Relaxed point defects in Ir3Si2 (P-3m1)

Each is one defect in a periodic cell, named by the atoms that it adds and removes. Nearby atoms may have rearranged, and its site needn't be the most stable one. Unless it was free, the lattice is the bulk crystal's, which may come from another functional.

One interstitial S atom (Ir42SSi28), relaxed in r2SCAN with the lattice free:
71
Lattice="8.0038 6.9138 -0.001 5.9901 17.2992 0.0022 5.9867 17.3018 10.2826" pbc="T T T"
Si 3.974 4.631 1.015
Si 5.946 8.095 1.006
Si 7.957 11.56 1.019
Si 5.963 15.02 1.017
Si 9.968 14.978 1.018
Si 7.945 18.481 1.036
Si 11.974 18.493 1.021
Ir 3.94 9.259 1.613
Ir 7.94 9.259 1.609
Ir 5.968 12.723 1.639
Ir 9.967 12.674 1.632
Ir 7.975 16.155 1.605
Ir 9.973 19.625 1.617
Ir 11.965 23.09 1.612
Ir 7.938 11.555 3.429
Ir 5.966 15.032 3.421
Ir 9.963 14.988 3.417
Ir 7.965 18.472 3.363
Ir 11.959 18.48 3.419
Ir 9.967 21.928 3.42
Ir 11.952 25.4 3.411
Si 3.959 9.253 4.026
Si 5.951 12.72 4.042
Si 7.981 16.188 4.023
Si 11.962 23.09 4.025
Si 13.976 26.542 4.001
Si 15.951 29.969 4.042
Si 9.929 19.61 4.054
Ir 7.949 13.872 5.115
Ir 10.021 17.277 5.103
Ir 7.959 20.82 5.097
Ir 11.958 20.788 5.102
Ir 9.964 24.25 5.104
Ir 13.951 24.23 5.095
Ir 11.941 27.68 5.121
Si 4.026 11.59 6.08
Si 5.914 14.982 6.131
Si 9.959 21.98 6.133
Si 11.956 25.361 6.125
Si 13.955 28.892 6.131
Si 15.96 32.232 6.079
S 7.677 18.509 6.302
Ir 7.965 16.157 6.781
Ir 9.994 19.633 6.771
Ir 11.962 23.086 6.786
Ir 9.95 26.543 6.807
Ir 13.896 26.592 6.818
Ir 11.957 30.003 6.801
Ir 15.956 29.999 6.808
Si 15.978 34.616 7.641
Ir 7.968 18.473 8.541
Ir 9.964 21.948 8.546
Ir 11.941 32.319 8.542
Ir 11.951 25.389 8.558
Ir 13.946 28.848 8.559
Ir 15.95 32.326 8.557
Ir 17.943 35.766 8.555
Si 9.978 19.712 9.25
Si 11.962 23.085 9.194
Si 11.983 30.033 9.208
Si 15.954 29.959 9.209
Si 10.005 26.514 9.262
Si 13.894 26.578 9.265
Si 13.884 33.415 9.269
Ir 7.948 20.75 10.222
Ir 9.931 24.23 10.227
Ir 13.97 24.262 10.219
Ir 11.923 27.733 10.234
Ir 13.974 31.142 10.226
Ir 15.931 34.634 10.187
Ir 17.977 38.079 10.223
